Relaxed crystal structures

K2C2O5 (C2), relaxed in r2SCAN:
{"group": "C2", "cell": {"a": 15.03, "b": 5.43, "c": 4.316, "beta": 127.65}, "sites": [["K", "4c", 0.1334, 0.871, 0.5455], ["C", "4c", 0.0844, 0.3759, -0.0029], ["O", "2a", 0, 0.4922, 0], ["O", "4c", 0.1526, 0.5326, 0.045], ["O", "4c", 0.0817, 0.1512, -0.0526]]}

K2C2O5 (Pmc21), relaxed in r2SCAN:
{"group": "Pmc2_1", "cell": {"a": 3.482, "b": 10.072, "c": 7.543}, "sites": [["K", "2b", 0.5, 0.4842, 0.324], ["K", "2b", 0.5, 0.1046, -0.0016], ["C", "2a", 0, 0.2966, 0.647], ["C", "2a", 0, 0.1766, 0.3545], ["O", "2a", 0, 0.1821, 0.5431], ["O", "2a", 0, 0.2729, 0.8093], ["O", "2a", 0, 0.0589, 0.3029], ["O", "2a", 0, 0.409, 0.5764], ["O", "2a", 0, 0.2788, 0.2633]]}

K2C2O5 (Pmc21), relaxed in r2SCAN:
{"group": "Pmc2_1", "cell": {"a": 3.432, "b": 10.123, "c": 7.318}, "sites": [["K", "2b", 0.5, 0.0564, 0], ["K", "2b", 0.5, 0.4556, 0.9905], ["C", "2a", 0, 0.2228, 0.2905], ["C", "2a", 0, 0.2803, 0.629], ["O", "2a", 0, 0.1018, 0.3178], ["O", "2a", 0, 0.3864, 0.717], ["O", "2a", 0, 0.3125, 0.4361], ["O", "2a", 0, 0.2796, 0.1387], ["O", "2a", 0, 0.1651, 0.6805]]}

K2C2O5 (P21), relaxed in r2SCAN:
{"group": "P2_1", "cell": {"a": 3.585, "b": 9.951, "c": 7.341, "beta": 98.39}, "sites": [["K", "2a", 0.0427, 0, 0.2821], ["K", "2a", 0.0633, 0.5772, 0.2223], ["C", "2a", 0.405, 0.7637, 0.9364], ["C", "2a", 0.4994, 0.2977, 0.3936], ["O", "2a", 0.2671, 0.8252, 0.0576], ["O", "2a", 0.3638, 0.3876, 0.4815], ["O", "2a", 0.3995, 0.6824, 0.5596], ["O", "2a", 0.4467, 0.8456, 0.7843], ["O", "2a", 0.4874, 0.1443, 0.0619]]}

K2C2O5 (P1), relaxed in r2SCAN:
{"group": "P1", "cell": {"a": 7.498, "b": 5.231, "c": 3.803, "alpha": 84.67, "beta": 84.75, "gamma": 73}, "sites": [["K", "1a", 0.57, 0.875, 0.5], ["K", "1a", 0.0685, 0.1867, 0.6285], ["C", "1a", 0.6915, 0.3425, 0.0459], ["C", "1a", 0.3494, 0.4602, -0.0473], ["O", "1a", 0.5108, 0.524, 0.052], ["O", "1a", 0.8062, 0.4376, 0.1656], ["O", "1a", 0.2484, 0.6446, -0.2286], ["O", "1a", 0.7197, 0.124, -0.0839], ["O", "1a", 0.3295, 0.2383, 0.0666]]}
